Relaxed point defects in In2BeGeN4 (Pmn21)

Each is one defect in a periodic cell, named by the atoms that it adds and removes. Nearby atoms may have rearranged, and its site needn't be the most stable one. Unless it was free, the lattice is the bulk crystal's, which may come from another functional.

One N vacancy (Be8Ge8In16N31, charge +1), loosely relaxed in r2SCAN+rVV10:
63
Lattice="6.4436 5.6949 -5.256 6.4436 -5.6949 -5.256 -6.4436 5.6949 -5.256" pbc="T T T"
N 6.445 4.948 -14.018
In 4.847 3.864 -13.146
In 8.042 3.862 -13.145
Be 3.213 6.577 -13.111
N 3.21 6.447 -11.383
N 1.535 3.946 -10.986
N 4.829 3.938 -10.983
N 8.061 3.938 -10.982
N 1.59 9.63 -10.984
In 1.608 1.818 -10.508
In 4.81 1.84 -10.496
In 8.079 1.84 -10.496
Ge 3.198 4.81 -10.515
Be 6.444 4.82 -10.486
In 1.613 7.531 -10.517
Be 0.001 10.512 -10.499
N 6.445 -0.764 -8.725
N 3.217 -0.681 -8.651
N 9.672 -0.681 -8.651
N 6.444 4.919 -8.747
N 3.149 4.994 -8.646
N -1.623 1.8 -8.346
N 1.625 1.8 -8.345
N 4.809 1.76 -8.346
N 8.08 1.76 -8.346
N -1.612 7.414 -8.348
N 1.617 7.412 -8.349
In 4.821 -1.86 -7.936
In 8.069 -1.86 -7.936
Ge 0.001 0.894 -7.882
Be 3.234 0.882 -7.855
Ge 6.445 0.902 -7.898
In -1.472 3.935 -7.904
In 1.474 3.935 -7.904
In 4.805 3.868 -7.89
In 8.083 3.868 -7.89
Be -3.213 6.559 -7.859
Be 3.212 6.559 -7.861
Ge 0.002 6.566 -7.802
N 3.237 0.752 -6.126
N -3.225 6.452 -6.125
N 3.228 6.452 -6.126
N 0.001 0.67 -6.025
N 6.445 0.677 -6.023
N 0.001 6.391 -5.953
N 4.911 -1.748 -5.73
N 4.856 3.935 -5.729
N -1.571 3.951 -5.727
N 1.574 3.951 -5.727
Be 6.445 -0.945 -5.646
In 4.838 -3.878 -5.253
Ge 3.248 -0.884 -5.258
In -1.613 1.835 -5.293
In 1.615 1.835 -5.293
In 4.835 1.836 -5.259
Ge -3.218 4.801 -5.263
Ge 3.221 4.802 -5.263
Be 0.002 4.82 -5.205
N 3.296 -0.7 -3.389
N -1.645 1.733 -3.12
N 1.648 1.733 -3.12
Ge 0.001 0.878 -2.636
N 0.002 0.679 -0.774

One N vacancy (Be8Ge8In16N31, charge -1), loosely relaxed in r2SCAN+rVV10:
63
Lattice="6.4436 5.6949 -5.256 6.4436 -5.6949 -5.256 -6.4436 5.6949 -5.256" pbc="T T T"
N 6.445 4.931 -14.014
In 4.827 3.908 -13.116
In 8.061 3.905 -13.116
N 3.185 6.448 -11.37
N 1.527 3.945 -11.012
N 1.582 9.638 -11.001
N 4.819 3.961 -10.943
N 8.072 3.96 -10.943
In 1.613 1.825 -10.486
In 4.832 1.833 -10.545
In 8.057 1.832 -10.545
Ge 3.168 4.813 -10.49
Be 6.444 4.827 -10.462
In 1.605 7.547 -10.467
Be 0.001 10.512 -10.503
N 6.445 -0.754 -8.734
N 9.653 -0.669 -8.651
N 6.445 4.905 -8.727
N 3.237 -0.675 -8.65
N 3.09 4.979 -8.62
N 4.81 1.758 -8.373
N 8.078 1.759 -8.372
N -1.679 1.703 -8.344
N 1.683 1.699 -8.345
N -1.695 7.524 -8.318
N 1.693 7.52 -8.318
In 4.822 -1.875 -7.956
In 8.07 -1.874 -7.958
Ge -0.002 6.546 -7.96
Ge 0.002 0.89 -7.897
Be 3.251 0.869 -7.866
Ge 6.445 0.914 -7.906
Be 9.638 0.872 -7.865
In -1.377 3.868 -7.895
In 1.382 3.863 -7.894
In 4.776 3.859 -7.905
In 8.115 3.861 -7.905
Be -3.191 6.581 -7.858
Be 3.191 6.579 -7.858
N 3.261 0.752 -6.115
N -3.237 6.454 -6.125
N 3.239 6.453 -6.125
N 0.002 0.67 -6.026
N 6.444 0.7 -6.031
N 0.001 6.393 -6.029
N 4.919 -1.751 -5.755
N -1.598 3.944 -5.701
N 1.602 3.942 -5.7
N 4.866 3.942 -5.746
Be 6.445 -0.924 -5.619
In -1.623 1.83 -5.301
In 1.626 1.829 -5.3
Ge -3.227 4.805 -5.26
Ge 3.23 4.804 -5.26
In 4.833 -3.871 -5.229
Ge 3.279 -0.882 -5.234
In 4.84 1.852 -5.211
Be 0.001 4.838 -5.231
N 3.356 -0.714 -3.363
N -1.633 1.714 -3.125
N 1.635 1.714 -3.124
Ge 0.001 0.868 -2.624
N 0.001 0.687 -0.759

One Be vacancy (Be7Ge8In16N32, charge -2), loosely relaxed in r2SCAN+rVV10:
63
Lattice="6.4436 5.6949 -5.256 6.4436 -5.6949 -5.256 -6.4436 5.6949 -5.256" pbc="T T T"
N 6.444 4.961 -14.013
In 4.828 3.873 -13.172
In 8.06 3.874 -13.172
Be 3.228 6.58 -13.127
N 3.249 6.445 -11.387
N 1.933 3.75 -11.034
N 4.977 3.974 -11.015
N 7.914 3.974 -11.014
N 1.606 9.602 -10.949
In 4.799 1.879 -10.563
In 8.092 1.879 -10.563
In 1.629 1.775 -10.506
Ge 3.336 4.788 -10.521
Be 6.445 4.813 -10.505
In 1.597 7.439 -10.49
Be 0 10.495 -10.483
N 6.445 -0.734 -8.759
N 3.234 -0.672 -8.659
N 9.655 -0.672 -8.658
N 6.445 4.93 -8.74
N 0.001 4.976 -8.664
N 3.277 5.03 -8.657
N -1.63 1.754 -8.351
N 1.633 1.754 -8.351
N 4.767 1.784 -8.419
N 8.123 1.784 -8.42
N -1.641 7.459 -8.329
N 1.643 7.46 -8.328
In -1.604 3.891 -7.977
In 1.606 3.891 -7.977
Ge 0.002 0.903 -7.863
Be 3.219 0.885 -7.872
Ge 6.445 0.96 -7.944
Be -3.241 6.568 -7.862
Be 3.245 6.568 -7.862
In 4.857 -1.787 -7.819
In 8.033 -1.787 -7.819
In 4.841 3.854 -7.845
In 8.049 3.854 -7.844
Ge 0.001 6.576 -7.825
N 3.197 0.75 -6.131
N 6.445 0.842 -6.145
N -3.211 6.408 -6.144
N 3.215 6.409 -6.144
N 0.002 0.708 -6.002
N 0.002 6.421 -5.956
N 4.515 -1.945 -5.777
N -1.574 3.944 -5.765
N 1.577 3.944 -5.765
N 4.84 3.908 -5.694
Ge 3.113 -0.907 -5.265
In -1.614 1.869 -5.266
In 1.618 1.869 -5.266
Ge -3.194 4.783 -5.259
Ge 3.196 4.784 -5.258
In 4.817 -3.919 -5.249
In 4.849 1.744 -5.234
Be 0.001 4.833 -5.242
N 3.169 -0.665 -3.401
N -1.62 1.78 -3.108
N 1.622 1.78 -3.108
Ge 0.001 0.895 -2.643
N 0.001 0.661 -0.777

One Be vacancy (Be7Ge8In16N32, charge -1, atomic moments summing to 0.7 μB), relaxed in r2SCAN+rVV10:
63
Lattice="6.4436 5.6949 -5.256 6.4436 -5.6949 -5.256 -6.4436 5.6949 -5.256" pbc="T T T"
N 6.444 4.964 -14.014
In 4.835 3.867 -13.18
In 8.052 3.866 -13.181
Be 3.227 6.582 -13.127
N 3.246 6.454 -11.386
N 1.944 3.755 -11.042
N 4.967 3.965 -11.017
N 7.926 3.964 -11.017
N 1.602 9.605 -10.95
In 4.809 1.867 -10.556
In 8.079 1.866 -10.556
In 1.63 1.764 -10.497
Ge 3.344 4.815 -10.506
Be 6.446 4.823 -10.5
In 1.589 7.445 -10.494
Be 0.001 10.498 -10.483
N 6.445 -0.737 -8.761
N 3.229 -0.672 -8.656
N 9.659 -0.671 -8.657
N 6.445 4.934 -8.743
N 0 4.964 -8.702
N 3.271 5.028 -8.647
N -1.631 1.757 -8.351
N 1.633 1.756 -8.35
N 4.77 1.781 -8.414
N 8.119 1.781 -8.414
N -1.639 7.453 -8.334
N 1.64 7.453 -8.334
In -1.6 3.886 -7.956
In 1.603 3.886 -7.96
Ge 0.001 0.902 -7.861
Be 3.219 0.888 -7.871
Ge 6.444 0.957 -7.939
Be -3.238 6.571 -7.861
Be 3.242 6.572 -7.861
In 4.853 -1.789 -7.845
In 8.037 -1.788 -7.841
In 4.845 3.852 -7.845
In 8.044 3.852 -7.844
Ge 0.001 6.568 -7.838
N 3.201 0.76 -6.13
N 6.444 0.803 -6.138
N -3.211 6.416 -6.143
N 3.215 6.42 -6.143
N 0.002 0.706 -6.002
N 0.001 6.409 -5.97
N 4.505 -1.938 -5.788
N -1.576 3.949 -5.759
N 1.579 3.95 -5.761
N 4.844 3.912 -5.694
In -1.612 1.872 -5.264
In 1.616 1.874 -5.264
Ge -3.2 4.786 -5.259
Ge 3.202 4.787 -5.26
In 4.819 -3.93 -5.241
Ge 3.103 -0.878 -5.25
In 4.858 1.753 -5.238
Be 0.001 4.83 -5.246
N 3.176 -0.668 -3.391
N -1.623 1.781 -3.104
N 1.625 1.782 -3.104
Ge 0.002 0.898 -2.643
N 0.002 0.666 -0.775

One Ge vacancy (Be8Ge7In16N32, charge -4), loosely relaxed in r2SCAN+rVV10:
63
Lattice="6.4436 5.6949 -5.256 6.4436 -5.6949 -5.256 -6.4436 5.6949 -5.256" pbc="T T T"
N 6.443 4.848 -14.226
In 4.927 4.142 -13.09
In 7.961 4.15 -13.089
N 3.125 6.418 -11.393
N 1.656 9.595 -11.07
N 1.539 3.893 -10.987
N 4.801 3.926 -10.944
N 8.088 3.928 -10.943
In 4.78 1.821 -10.552
In 8.11 1.822 -10.554
Be 0.002 4.819 -10.501
Ge 3.154 4.788 -10.505
Be 6.451 4.839 -10.38
In 1.621 7.556 -10.423
In 1.563 1.733 -10.331
N 0.002 5.003 -8.752
N 6.444 -0.805 -8.717
N 3.277 -0.68 -8.662
N 9.614 -0.68 -8.663
N 6.447 4.868 -8.668
N 3.214 5.077 -8.662
N 4.893 1.719 -8.394
N 7.999 1.718 -8.395
N -2.081 1.945 -8.342
N 2.087 1.944 -8.348
N -1.642 7.542 -8.282
N 1.645 7.544 -8.28
In 4.766 3.808 -7.951
In 4.822 -1.918 -7.894
In 8.067 -1.916 -7.894
Ge 6.446 0.846 -7.857
Be 3.356 0.946 -7.896
Be 9.536 0.945 -7.895
In 8.126 3.807 -7.949
In -1.599 3.895 -7.899
In 1.602 3.892 -7.899
Be 3.274 6.599 -7.876
Ge 0.002 6.665 -7.865
N 3.323 0.725 -6.138
N -3.265 6.43 -6.135
N 3.27 6.431 -6.133
N 6.447 0.708 -5.98
N 0.002 6.385 -6.003
N 0.005 0.528 -5.945
N 4.792 3.901 -5.815
N 4.907 -1.803 -5.73
N -1.551 3.942 -5.727
N 1.555 3.942 -5.727
In -1.563 1.755 -5.513
In 1.569 1.758 -5.506
Ge -3.199 4.783 -5.267
Ge 3.203 4.783 -5.268
Be 6.444 4.754 -5.312
Ge 3.294 -0.905 -5.25
In 4.829 1.862 -5.17
Be 0.001 4.8 -5.212
In 4.885 -3.962 -5.07
N 3.232 -0.617 -3.407
N -1.636 1.73 -3.198
N 1.639 1.731 -3.196
Ge 0.001 0.891 -2.684
Be 3.175 0.905 -2.621
N 0.002 0.671 -0.813

One Ge vacancy (Be8Ge7In16N32, charge -3, atomic moments summing to 0.7 μB), loosely relaxed in r2SCAN+rVV10:
63
Lattice="6.4436 5.6949 -5.256 6.4436 -5.6949 -5.256 -6.4436 5.6949 -5.256" pbc="T T T"
N 6.445 4.759 -14.196
In 4.859 4.058 -13.061
In 8.032 4.06 -13.061
N 3.145 6.421 -11.394
N 1.553 3.918 -10.997
N 1.615 9.615 -11.031
N 4.82 3.919 -10.928
N 8.072 3.918 -10.928
In 4.789 1.811 -10.526
In 8.104 1.811 -10.525
Be 0.002 4.828 -10.501
Ge 3.169 4.798 -10.496
In 1.626 7.545 -10.453
In 1.588 1.783 -10.37
Be 6.445 4.814 -10.394
N 0.002 5.002 -8.752
N 6.445 -0.783 -8.733
N 3.264 -0.678 -8.663
N 9.628 -0.678 -8.663
N 6.445 4.878 -8.672
N 3.214 5.071 -8.651
N 4.878 1.731 -8.373
N 8.013 1.731 -8.372
N -2.033 1.911 -8.357
N 2.035 1.909 -8.358
N -1.63 7.545 -8.302
N 1.634 7.546 -8.302
In 4.837 -1.902 -7.906
In 8.054 -1.901 -7.908
Be 3.326 0.943 -7.896
Ge 6.445 0.859 -7.857
Be 9.565 0.943 -7.895
In 4.78 3.824 -7.931
In 8.11 3.823 -7.93
In -1.596 3.876 -7.906
In 1.599 3.873 -7.906
Be 3.271 6.599 -7.876
Ge 0.003 6.651 -7.862
N 3.303 0.726 -6.138
N -3.252 6.433 -6.138
N 3.258 6.433 -6.138
N 0.004 0.514 -5.964
N 6.446 0.708 -5.985
N 0.003 6.384 -6.005
N 4.832 3.919 -5.777
N 4.896 -1.776 -5.74
N -1.563 3.94 -5.733
N 1.568 3.94 -5.732
In -1.547 1.755 -5.509
In 1.553 1.755 -5.503
Be 6.446 4.82 -5.36
Ge -3.203 4.787 -5.268
Ge 3.208 4.787 -5.268
Ge 3.278 -0.897 -5.24
In 4.822 1.85 -5.197
Be 0.001 4.802 -5.221
In 4.86 -3.912 -5.112
N 3.231 -0.624 -3.395
N -1.637 1.74 -3.194
N 1.641 1.741 -3.192
Ge 0.002 0.901 -2.689
Be 3.178 0.903 -2.619
N 0.002 0.706 -0.806

One In vacancy (Be8Ge8In15N32, charge -3), loosely relaxed in r2SCAN+rVV10:
63
Lattice="6.4436 5.6949 -5.256 6.4436 -5.6949 -5.256 -6.4436 5.6949 -5.256" pbc="T T T"
N 6.435 4.934 -14.021
In 4.822 3.882 -13.155
In 8.049 3.874 -13.167
Be 3.232 6.568 -13.136
N 3.254 6.495 -11.396
N 4.841 3.938 -10.995
N 8.035 3.931 -11.01
N 1.575 9.589 -10.974
N 1.569 4.051 -10.904
In 4.622 1.834 -10.53
In 8.06 1.838 -10.523
Be 0.03 4.847 -10.508
Ge 3.206 4.828 -10.529
Be 6.433 4.806 -10.497
In 1.626 7.5 -10.506
Be 0.031 10.54 -10.512
N 6.453 4.923 -8.778
N -0.039 4.979 -8.752
N 6.49 -0.775 -8.741
N 3.22 -0.677 -8.656
N 3.245 5.05 -8.652
N 9.62 -0.704 -8.639
N -1.613 1.757 -8.383
N 4.809 1.766 -8.364
N 8.084 1.763 -8.366
N -1.626 7.47 -8.363
N 1.632 7.45 -8.338
N 1.671 1.735 -8.134
In 1.605 3.801 -8.118
In 4.843 -1.826 -7.924
Ge 0.045 0.903 -7.906
Be 3.181 0.881 -7.854
Ge 6.445 0.89 -7.907
In -1.6 3.857 -7.857
In 4.837 3.884 -7.879
In 8.044 3.864 -7.873
Ge -0.016 6.593 -7.841
Be 3.253 6.574 -7.83
In 8.053 -1.929 -7.741
N -3.252 6.398 -6.222
N 3.254 0.712 -6.107
N 3.26 6.492 -6.09
N -0.027 0.637 -6.026
N 6.432 0.726 -6.039
N -0.047 6.434 -5.978
N 4.877 -1.76 -5.758
N 1.564 4.002 -5.835
N -1.589 3.937 -5.705
N 4.805 3.918 -5.723
In 1.607 1.872 -5.411
In 5.022 -3.871 -5.294
Ge 3.239 -0.924 -5.26
In 4.813 1.83 -5.252
Ge 3.178 4.817 -5.265
Ge -3.277 4.871 -5.28
In -1.581 1.834 -5.244
Be 0.006 4.835 -5.244
N 3.225 -0.727 -3.408
N 1.645 1.75 -3.219
N -1.616 1.759 -3.096
Ge 0.056 0.878 -2.603
Be 3.199 0.853 -2.615
N 0.019 0.582 -0.822

One In vacancy (Be8Ge8In15N32, charge -2, atomic moments summing to 0.7 μB), loosely relaxed in r2SCAN+rVV10:
63
Lattice="6.4436 5.6949 -5.256 6.4436 -5.6949 -5.256 -6.4436 5.6949 -5.256" pbc="T T T"
N 6.443 4.931 -14.019
In 4.825 3.884 -13.15
In 8.045 3.869 -13.147
Be 3.226 6.569 -13.138
N 3.251 6.501 -11.396
N 4.837 3.94 -10.991
N 8.035 3.932 -10.996
N 1.568 9.575 -10.974
N 1.569 4.044 -10.909
In 4.602 1.846 -10.524
In 8.059 1.83 -10.534
Ge 3.201 4.832 -10.531
Be 6.433 4.808 -10.492
Be 0.032 4.851 -10.508
In 1.618 7.485 -10.493
Be 0.059 10.502 -10.495
N 6.454 4.916 -8.768
N -0.039 4.982 -8.756
N 6.484 -0.777 -8.744
N 3.217 -0.687 -8.652
N 3.246 5.054 -8.655
N 9.629 -0.701 -8.64
N -1.604 1.754 -8.383
N 4.801 1.759 -8.368
N 8.084 1.751 -8.377
N -1.646 7.465 -8.35
N 1.629 7.447 -8.325
N 1.671 1.734 -8.135
In 1.606 3.805 -8.124
In 4.848 -1.822 -7.909
Ge 0.048 0.897 -7.898
Be 3.181 0.879 -7.85
Ge 6.443 0.887 -7.91
In 8.045 3.84 -7.88
In -1.598 3.853 -7.875
In 4.828 3.871 -7.893
In 8.056 -1.91 -7.751
Ge -0.026 6.593 -7.846
Be 3.263 6.568 -7.831
N -3.327 6.398 -6.21
N 3.26 0.716 -6.103
N 3.295 6.497 -6.088
N -0.029 0.644 -6.017
N 6.428 0.727 -6.042
N -0.08 6.437 -5.979
N 1.568 4.017 -5.836
N 4.877 -1.758 -5.749
N 4.829 3.943 -5.733
N -1.606 3.958 -5.718
In 1.612 1.883 -5.43
In 5.035 -3.854 -5.282
In 4.819 1.84 -5.25
Ge -3.289 4.826 -5.262
Ge 3.19 4.82 -5.261
Ge 3.236 -0.919 -5.25
In -1.587 1.842 -5.247
Be 0.003 4.841 -5.242
N 3.218 -0.724 -3.395
N 1.659 1.758 -3.225
N -1.596 1.755 -3.086
Ge 0.08 0.884 -2.656
Be 3.165 0.859 -2.648
N 0.083 0.589 -0.825

One interstitial N atom (Be8Ge8In16N33, charge +1, atomic moments summing to 1.4 μB), loosely relaxed in r2SCAN+rVV10:
65
Lattice="6.4436 5.6949 -5.256 6.4436 -5.6949 -5.256 -6.4436 5.6949 -5.256" pbc="T T T"
N 6.41 4.934 -14.003
In 4.803 3.803 -13.136
In 8.054 3.902 -13.132
N 3.216 6.441 -11.38
N 4.853 3.912 -10.98
N 8.026 3.934 -10.978
N 1.581 3.955 -11.01
N 1.587 9.634 -10.966
In 1.61 1.861 -10.779
In 4.834 1.81 -10.481
In 8.061 1.822 -10.531
Be 0.004 4.825 -10.491
Ge 3.224 4.796 -10.523
Be 6.434 4.784 -10.48
In 1.622 7.526 -10.489
Be -0.008 10.501 -10.496
N 6.449 -0.764 -8.758
N 6.435 4.909 -8.756
N -0.046 4.996 -8.764
N 3.254 5.04 -8.665
N 3.261 -0.695 -8.642
N 9.672 -0.694 -8.647
N 2.323 1.875 -8.457
N 1.034 2.02 -8.474
N 8.118 1.748 -8.367
N -1.808 1.751 -8.366
N -1.68 7.439 -8.376
N 4.938 1.727 -8.335
N 1.617 7.478 -8.336
In 4.868 -1.854 -7.869
In 8.052 -1.84 -7.937
Ge 6.531 0.87 -7.868
Be 9.608 0.89 -7.87
In 4.824 3.831 -7.895
In 8.047 3.847 -7.877
In -1.611 3.853 -7.894
Be -3.205 6.536 -7.884
Ge -0.04 6.636 -7.88
Be 3.252 6.588 -7.86
Ge -0.311 0.801 -7.829
Be 3.534 0.798 -7.832
In 1.588 4.147 -7.804
N 3.252 0.722 -6.133
N -3.193 6.423 -6.137
N 3.216 6.417 -6.136
N -0.038 0.664 -6.012
N 6.47 0.67 -6.012
N -0.003 6.365 -6.026
N 4.865 -1.773 -5.715
N -1.575 3.932 -5.734
N 1.599 3.907 -5.712
N 4.87 3.924 -5.736
In 4.811 -3.875 -5.269
In 1.622 1.793 -5.292
In 4.849 1.822 -5.276
Ge 3.225 -0.916 -5.243
In -1.647 1.843 -5.234
Ge -3.213 4.788 -5.25
Be -0.025 4.813 -5.224
Ge 3.247 4.784 -5.244
N 3.214 -0.701 -3.39
N 1.617 1.731 -3.109
N -1.646 1.751 -3.092
Ge -0.028 0.857 -2.652
N -0.024 0.658 -0.781

One interstitial N atom (Be8Ge8In16N33, charge +3), loosely relaxed in r2SCAN+rVV10:
65
Lattice="6.4436 5.6949 -5.256 6.4436 -5.6949 -5.256 -6.4436 5.6949 -5.256" pbc="T T T"
N 6.468 4.971 -14.008
In 4.868 3.863 -13.145
In 8.056 3.864 -13.138
Be 3.24 6.578 -13.106
N 3.278 6.445 -11.343
N 2.035 3.805 -11.054
N 5.048 3.895 -10.988
N 8.009 3.923 -10.978
N 0.943 4.096 -10.939
N 1.627 9.606 -10.948
In 4.845 1.806 -10.486
In 8.067 1.83 -10.471
Be 6.549 4.767 -10.476
In 1.629 7.489 -10.474
Be -0.027 10.462 -10.474
Ge 3.754 5.002 -10.362
In 1.622 1.327 -10.312
N -0.007 4.956 -8.753
N 6.377 -0.737 -8.745
N 6.454 4.933 -8.739
N 3.225 -0.673 -8.648
N 9.717 -0.66 -8.642
N 3.281 4.996 -8.606
In 8.052 -1.886 -8.424
N 4.818 1.743 -8.331
N 8.089 1.74 -8.298
N -1.654 1.762 -8.33
N 1.613 1.794 -8.281
N 1.663 7.447 -8.331
N -1.625 7.458 -8.322
Ge 6.452 0.886 -7.857
In -1.63 3.861 -7.902
Be -3.219 6.565 -7.851
Ge 0.019 6.617 -7.859
In 4.814 -1.825 -7.828
Ge -0.046 0.891 -7.834
Be 3.297 0.858 -7.825
In 4.906 3.814 -7.825
In 1.61 3.892 -7.846
In 8.062 3.856 -7.848
Be 3.233 6.623 -7.829
N 3.267 0.728 -6.117
N -3.171 6.406 -6.123
N 3.238 6.479 -6.117
N -0.02 0.661 -5.987
N 6.424 0.672 -5.986
N 0.023 6.382 -6.011
N -1.515 3.968 -5.755
N 4.751 -1.744 -5.681
N 1.644 3.936 -5.668
N 4.899 3.929 -5.698
In 1.64 1.763 -5.33
Ge 3.307 4.847 -5.272
Be -0.046 4.866 -5.254
In 4.835 -3.843 -5.227
Ge 3.144 -0.897 -5.215
In -1.537 1.936 -5.233
In 4.804 1.857 -5.207
Ge -3.154 4.738 -5.244
Be 5.996 -0.737 -5.14
N 3.21 -0.672 -3.365
N 1.647 1.724 -3.109
N -1.628 1.772 -3.088
Ge -0.001 0.885 -2.626
N -0.056 0.647 -0.774

One interstitial N atom (Be8Ge8In16N33, charge -1), loosely relaxed in r2SCAN+rVV10:
65
Lattice="6.4436 5.6949 -5.256 6.4436 -5.6949 -5.256 -6.4436 5.6949 -5.256" pbc="T T T"
N 6.394 4.893 -13.998
In 4.802 3.796 -13.116
In 8.057 3.92 -13.121
N 3.211 6.444 -11.374
N 1.583 3.949 -11.025
N 4.839 3.89 -10.961
N 8.036 3.919 -10.963
N 1.592 9.601 -10.963
In 8.065 1.806 -10.527
In 1.642 1.86 -10.517
Be 0.029 4.812 -10.478
Ge 3.212 4.796 -10.514
Be 6.432 4.77 -10.452
In 1.622 7.504 -10.453
Be -0.002 10.488 -10.492
In 4.792 1.784 -10.448
N -0.002 4.998 -8.757
N 6.467 -0.794 -8.744
N 3.259 -0.702 -8.653
N 6.436 4.875 -8.728
N 3.271 5.116 -8.677
N 9.655 -0.728 -8.627
N 0.857 2.095 -8.48
N 2.468 2.075 -8.475
N -1.844 1.705 -8.355
N 8.118 1.723 -8.368
N -1.667 7.427 -8.373
N 4.974 1.711 -8.322
N 1.617 7.494 -8.301
In 8.054 -1.917 -7.923
In 4.858 -1.839 -7.858
Ge 6.541 0.843 -7.859
Be 3.421 0.876 -7.862
Be 9.602 0.86 -7.86
In -1.533 3.796 -7.907
In 4.772 3.804 -7.911
In 8.057 3.814 -7.869
Be -3.212 6.512 -7.879
Ge -0.03 6.608 -7.864
Ge -0.257 0.816 -7.843
In 1.65 4.021 -7.849
Be 3.269 6.596 -7.846
N -3.214 6.407 -6.152
N 3.252 0.686 -6.119
N 3.236 6.42 -6.114
N -0.051 0.612 -5.99
N 6.478 0.66 -5.999
N -0.013 6.365 -6.005
N 4.878 -1.79 -5.703
N -1.565 3.908 -5.732
N 1.592 3.922 -5.709
N 4.854 3.911 -5.741
In 1.611 1.791 -5.361
In 4.843 1.803 -5.28
Ge -3.209 4.779 -5.264
In 4.865 -3.899 -5.241
Ge 3.24 -0.935 -5.215
In -1.634 1.814 -5.214
Be -0.005 4.796 -5.222
Ge 3.236 4.778 -5.229
N 3.244 -0.752 -3.362
N 1.638 1.686 -3.16
N -1.61 1.758 -3.066
Ge 0.011 0.835 -2.625
N 0.028 0.648 -0.765

One interstitial N atom (Be8Ge8In16N33, charge -3), loosely relaxed in r2SCAN+rVV10:
65
Lattice="6.4436 5.6949 -5.256 6.4436 -5.6949 -5.256 -6.4436 5.6949 -5.256" pbc="T T T"
N 6.369 4.919 -14.053
In 4.81 3.787 -13.184
In 8.009 3.96 -13.15
Be 3.222 6.544 -13.138
N 3.222 6.343 -11.418
N 1.409 3.96 -11.115
N 5.035 3.96 -11.115
N 8.043 3.967 -10.993
N 1.584 9.568 -10.968
In 8.008 1.861 -10.532
Be 0.006 4.811 -10.515
Be 6.437 4.81 -10.515
In 1.677 1.868 -10.421
In 4.768 1.867 -10.421
Ge 3.222 4.637 -10.428
In 1.69 7.436 -10.434
N 3.221 3.009 -9.442
N 6.519 -0.776 -8.797
N 3.221 -0.667 -8.682
N 9.665 -0.713 -8.69
N 0.017 4.924 -8.749
N 6.427 4.923 -8.748
N 3.223 5.415 -8.677
N -1.712 1.743 -8.373
N 8.157 1.742 -8.374
N -1.66 7.396 -8.45
N 1.564 7.562 -8.287
N 1.437 1.65 -8.227
N 5.009 1.652 -8.229
In 1.739 3.86 -8.026
In 4.706 3.859 -8.026
In 8.077 -1.907 -7.928
In 4.879 -1.734 -7.894
Be 3.22 0.885 -7.873
In -1.572 3.831 -7.869
In 8.016 3.831 -7.869
Ge -0.03 6.581 -7.882
Ge -0.139 0.832 -7.839
Ge 6.583 0.832 -7.839
Be 3.224 6.746 -7.792
N -3.221 6.387 -6.195
N 3.222 0.746 -6.127
N 3.223 6.527 -6.077
N -0.058 0.677 -5.967
N 6.502 0.678 -5.967
N -0.042 6.378 -6.02
N 1.606 3.97 -5.818
N 4.839 3.97 -5.818
N 4.845 -1.728 -5.737
N -1.583 3.873 -5.712
In 1.585 1.858 -5.376
In 4.859 1.858 -5.376
In 4.88 -3.833 -5.275
Ge -3.221 4.784 -5.297
Be 0.026 4.821 -5.266
Ge 3.223 4.832 -5.296
Be 6.418 4.821 -5.266
Ge 3.222 -0.891 -5.24
In -1.69 1.741 -5.178
N 3.222 -0.753 -3.381
N 1.66 1.701 -3.194
N -1.562 1.867 -3.03
Be 3.222 0.821 -2.649
Ge 0.032 0.885 -2.625
N 0.044 0.684 -0.763

One interstitial N atom (Be8Ge8In16N33, charge +2, atomic moments summing to 0.7 μB), loosely relaxed in r2SCAN+rVV10:
65
Lattice="6.4436 5.6949 -5.256 6.4436 -5.6949 -5.256 -6.4436 5.6949 -5.256" pbc="T T T"
N 6.407 4.917 -14.001
In 4.79 3.784 -13.141
In 8.054 3.892 -13.129
N 3.222 6.448 -11.383
In 1.627 1.881 -10.96
N 4.858 3.913 -10.988
N 8.019 3.933 -10.981
N 1.588 3.968 -11.015
N 1.59 9.637 -10.963
In 4.853 1.814 -10.475
In 8.061 1.822 -10.529
Be 0.001 4.822 -10.502
Ge 3.236 4.803 -10.527
Be 6.44 4.771 -10.481
In 1.619 7.525 -10.494
Be -0.003 10.493 -10.496
N 6.43 -0.75 -8.77
N 6.436 4.903 -8.759
N -0.051 4.988 -8.774
N 3.276 5.043 -8.672
N 3.258 -0.701 -8.638
N 9.687 -0.679 -8.645
N -1.798 1.769 -8.37
N 2.277 1.771 -8.382
N 8.113 1.756 -8.369
N 1.1 1.972 -8.439
N -1.691 7.43 -8.39
N 4.922 1.723 -8.331
N 1.609 7.472 -8.338
In 8.046 -1.794 -7.963
In 4.872 -1.859 -7.869
Ge 6.527 0.877 -7.87
Be 9.602 0.907 -7.871
In 4.832 3.826 -7.891
In -1.614 3.868 -7.892
In 8.051 3.85 -7.875
Be -3.185 6.527 -7.892
Ge -0.052 6.639 -7.89
Be 3.255 6.602 -7.862
Ge -0.377 0.745 -7.803
Be 3.575 0.752 -7.816
In 1.595 4.264 -7.767
N 3.239 0.733 -6.135
N -3.16 6.419 -6.131
N 3.212 6.413 -6.14
N -0.036 0.679 -5.998
N 6.469 0.669 -6.017
N 0.003 6.363 -6.038
N 4.86 -1.769 -5.72
N -1.58 3.936 -5.735
N 1.611 3.898 -5.702
N 4.881 3.925 -5.737
In 4.805 -3.868 -5.271
Ge 3.217 -0.923 -5.251
In 4.856 1.825 -5.287
In 1.62 1.795 -5.242
In -1.654 1.855 -5.226
Ge -3.214 4.788 -5.244
Be -0.043 4.818 -5.228
Ge 3.265 4.786 -5.238
N 3.21 -0.694 -3.398
N 1.602 1.744 -3.062
N -1.654 1.754 -3.088
Ge -0.055 0.843 -2.654
N -0.031 0.658 -0.768
